Relaxed surfaces of Pd3B (Pnma)

Miller indices refer to the conventional cell with roughly a = 5.5 Å, b = 7.6 Å, c = 4.8 Å. A slab's termination, or an adsorbate's site, needn't be the most stable one. Unless it was free, the lattice is the bulk crystal's, which may come from another functional.

A (010) slab with H added as an adsorbate (B16HPd48), relaxed in r2SCAN with the first 32 atoms held:
65
Lattice="4.8623 5.4829 0 -4.8623 5.4829 0 0 0 28.4425" pbc="T T F"
Pd -0.853 3.732 5.958
Pd -1.579 6.473 5.958
Pd 3.284 6.473 5.958
Pd -0.853 9.215 5.958
Pd 1.637 2.943 7.219
Pd -4.068 5.684 7.219
Pd 0.794 5.684 7.219
Pd 1.637 8.426 7.219
B -0.319 2.113 7.266
B -2.113 4.855 7.266
B 2.75 4.855 7.266
B -0.319 7.596 7.266
Pd -0.867 3.708 8.636
Pd -1.564 6.449 8.636
Pd 3.298 6.449 8.636
Pd -0.867 9.19 8.636
Pd 0.861 1.757 9.695
Pd -3.292 4.498 9.695
Pd 1.57 4.498 9.695
Pd 0.861 7.24 9.695
Pd -1.66 2.526 11.07
B 0.319 3.349 11.054
Pd -0.771 5.267 11.07
Pd 4.091 5.267 11.07
B -2.751 6.09 11.054
B 2.112 6.09 11.054
Pd -1.66 8.009 11.07
B 0.319 8.832 11.054
Pd 0.854 1.755 12.42
Pd -3.285 4.496 12.42
Pd 1.578 4.496 12.42
Pd 0.854 7.238 12.42
Pd -0.848 3.73 13.529
Pd -1.578 6.472 13.526
Pd 3.282 6.469 13.539
Pd -0.853 9.211 13.539
B -0.325 2.136 14.904
Pd 1.658 2.962 14.869
B -2.111 4.874 14.887
B 2.745 4.879 14.916
Pd -4.091 5.699 14.87
Pd 0.766 5.699 14.878
B -0.321 7.622 14.905
Pd 1.663 8.437 14.862
Pd -1.579 6.467 16.246
Pd -0.869 3.724 16.258
Pd 3.307 6.46 16.273
Pd -0.859 9.218 16.268
Pd 0.868 1.789 17.313
Pd -3.3 4.524 17.301
Pd 1.566 4.521 17.314
Pd 0.862 7.258 17.293
B 0.302 8.856 18.631
Pd -1.659 2.56 18.739
B 0.292 3.37 18.684
Pd -0.809 5.288 18.717
B -2.748 6.112 18.675
B 2.073 6.112 18.679
Pd -1.652 8.029 18.723
Pd 4.011 5.283 18.836
Pd 0.858 1.724 20.006
Pd -3.329 4.489 19.998
Pd 1.523 4.466 19.997
Pd 0.831 7.234 19.97
H -4.718 5.529 20.464

A (010) slab with H added as an adsorbate (B16HPd48), relaxed in r2SCAN with the first 32 atoms held:
65
Lattice="4.8623 5.4829 0 -4.8623 5.4829 0 0 0 28.4425" pbc="T T F"
Pd -0.853 3.732 5.958
Pd -1.579 6.473 5.958
Pd 3.284 6.473 5.958
Pd -0.853 9.215 5.958
Pd 1.637 2.943 7.219
Pd -4.068 5.684 7.219
Pd 0.794 5.684 7.219
Pd 1.637 8.426 7.219
B -0.319 2.113 7.266
B -2.113 4.855 7.266
B 2.75 4.855 7.266
B -0.319 7.596 7.266
Pd -0.867 3.708 8.636
Pd -1.564 6.449 8.636
Pd 3.298 6.449 8.636
Pd -0.867 9.19 8.636
Pd 0.861 1.757 9.695
Pd -3.292 4.498 9.695
Pd 1.57 4.498 9.695
Pd 0.861 7.24 9.695
Pd -1.66 2.526 11.07
B 0.319 3.349 11.054
Pd -0.771 5.267 11.07
Pd 4.091 5.267 11.07
B -2.751 6.09 11.054
B 2.112 6.09 11.054
Pd -1.66 8.009 11.07
B 0.319 8.832 11.054
Pd 0.854 1.755 12.42
Pd -3.285 4.496 12.42
Pd 1.578 4.496 12.42
Pd 0.854 7.238 12.42
Pd -0.853 3.731 13.525
Pd -1.579 6.47 13.535
Pd 3.279 6.47 13.525
Pd -0.851 9.21 13.533
B -0.321 2.134 14.88
Pd 1.658 2.959 14.872
B -2.108 4.879 14.904
B 2.755 4.88 14.895
Pd -4.092 5.698 14.864
Pd 0.773 5.703 14.868
B -0.314 7.621 14.906
Pd 1.665 8.443 14.877
Pd -0.845 3.725 16.245
Pd -1.572 6.477 16.259
Pd 3.303 6.469 16.253
Pd -0.873 9.208 16.26
Pd 0.869 1.767 17.315
Pd -3.285 4.513 17.302
Pd 1.562 4.538 17.322
Pd 0.869 7.264 17.307
Pd -1.621 2.548 18.707
B 0.349 3.354 18.702
Pd -0.776 5.284 18.72
Pd 4.098 5.306 18.726
B -2.726 6.117 18.661
B 2.141 6.117 18.685
B 0.337 8.852 18.68
Pd -1.606 8.027 18.759
Pd 0.885 1.762 20.034
Pd 1.599 4.422 20.015
Pd -3.266 4.496 19.971
Pd 0.89 7.213 19.983
H 1.771 2.899 20.986

A (010) slab with S added as an adsorbate (B16Pd48S), relaxed in r2SCAN with the first 32 atoms held:
65
Lattice="4.8623 5.4829 0 -4.8623 5.4829 0 0 0 28.4425" pbc="T T F"
Pd -0.853 3.732 5.958
Pd -1.579 6.473 5.958
Pd 3.284 6.473 5.958
Pd -0.853 9.215 5.958
Pd 1.637 2.943 7.219
Pd -4.068 5.684 7.219
Pd 0.794 5.684 7.219
Pd 1.637 8.426 7.219
B -0.319 2.113 7.266
B -2.113 4.855 7.266
B 2.75 4.855 7.266
B -0.319 7.596 7.266
Pd -0.867 3.708 8.636
Pd -1.564 6.449 8.636
Pd 3.298 6.449 8.636
Pd -0.867 9.19 8.636
Pd 0.861 1.757 9.695
Pd -3.292 4.498 9.695
Pd 1.57 4.498 9.695
Pd 0.861 7.24 9.695
Pd -1.66 2.526 11.07
B 0.319 3.349 11.054
Pd -0.771 5.267 11.07
Pd 4.091 5.267 11.07
B -2.751 6.09 11.054
B 2.112 6.09 11.054
Pd -1.66 8.009 11.07
B 0.319 8.832 11.054
Pd 0.854 1.755 12.42
Pd -3.285 4.496 12.42
Pd 1.578 4.496 12.42
Pd 0.854 7.238 12.42
Pd -0.858 3.727 13.531
Pd -1.577 6.467 13.537
Pd 3.284 6.471 13.525
Pd -0.85 9.209 13.535
B -0.329 2.142 14.906
Pd 1.65 2.955 14.854
B -2.118 4.881 14.913
B 2.743 4.876 14.876
Pd -4.099 5.695 14.868
Pd 0.764 5.699 14.877
B -0.325 7.616 14.925
Pd 1.653 8.446 14.866
Pd 3.274 6.465 16.241
Pd -0.859 3.74 16.263
Pd -1.578 6.458 16.274
Pd -0.9 9.2 16.261
Pd 0.848 1.769 17.278
Pd -3.318 4.503 17.305
Pd 1.548 4.532 17.32
Pd 0.85 7.269 17.322
B 0.319 3.355 18.611
B -2.84 6.106 18.646
Pd -1.668 2.558 18.695
Pd 4.063 5.29 18.717
B 2.135 6.129 18.659
Pd -1.656 8.053 18.749
B 0.294 8.858 18.717
Pd -0.92 5.292 18.852
Pd 0.823 1.787 19.966
Pd -3.323 4.502 20.017
Pd 1.54 4.506 20.012
Pd 0.861 7.226 20.015
S -0.229 5.491 21.168

A (010) slab with S added as an adsorbate (B16Pd48S), relaxed in r2SCAN with the first 32 atoms held:
65
Lattice="4.8623 5.4829 0 -4.8623 5.4829 0 0 0 28.4425" pbc="T T F"
Pd -0.853 3.732 5.958
Pd -1.579 6.473 5.958
Pd 3.284 6.473 5.958
Pd -0.853 9.215 5.958
Pd 1.637 2.943 7.219
Pd -4.068 5.684 7.219
Pd 0.794 5.684 7.219
Pd 1.637 8.426 7.219
B -0.319 2.113 7.266
B -2.113 4.855 7.266
B 2.75 4.855 7.266
B -0.319 7.596 7.266
Pd -0.867 3.708 8.636
Pd -1.564 6.449 8.636
Pd 3.298 6.449 8.636
Pd -0.867 9.19 8.636
Pd 0.861 1.757 9.695
Pd -3.292 4.498 9.695
Pd 1.57 4.498 9.695
Pd 0.861 7.24 9.695
Pd -1.66 2.526 11.07
B 0.319 3.349 11.054
Pd -0.771 5.267 11.07
Pd 4.091 5.267 11.07
B -2.751 6.09 11.054
B 2.112 6.09 11.054
Pd -1.66 8.009 11.07
B 0.319 8.832 11.054
Pd 0.854 1.755 12.42
Pd -3.285 4.496 12.42
Pd 1.578 4.496 12.42
Pd 0.854 7.238 12.42
Pd -0.855 3.727 13.526
Pd -1.582 6.471 13.535
Pd 3.283 6.47 13.531
Pd -0.855 9.207 13.521
B -0.331 2.143 14.92
Pd 1.647 2.963 14.871
B -2.123 4.881 14.903
B 2.739 4.881 14.876
Pd -4.103 5.707 14.878
Pd 0.758 5.698 14.873
B -0.324 7.623 14.915
Pd 1.651 8.446 14.853
Pd -0.888 9.229 16.241
Pd -0.882 3.734 16.253
Pd -1.585 6.48 16.262
Pd 3.27 6.473 16.26
Pd 0.843 1.792 17.332
Pd -3.307 4.528 17.3
Pd 1.538 4.517 17.32
Pd 0.851 7.285 17.295
B 2.123 6.121 18.626
Pd -1.671 2.476 18.733
Pd 4.124 5.267 18.745
Pd -0.8 5.36 18.75
B -2.757 6.109 18.652
Pd -1.632 8.044 18.701
B 0.321 8.866 18.719
B 0.366 3.358 18.771
Pd 0.935 1.712 20.044
Pd -3.196 4.465 19.994
Pd 1.717 4.553 20.009
Pd 0.834 7.245 19.989
S -0.536 3.719 20.601
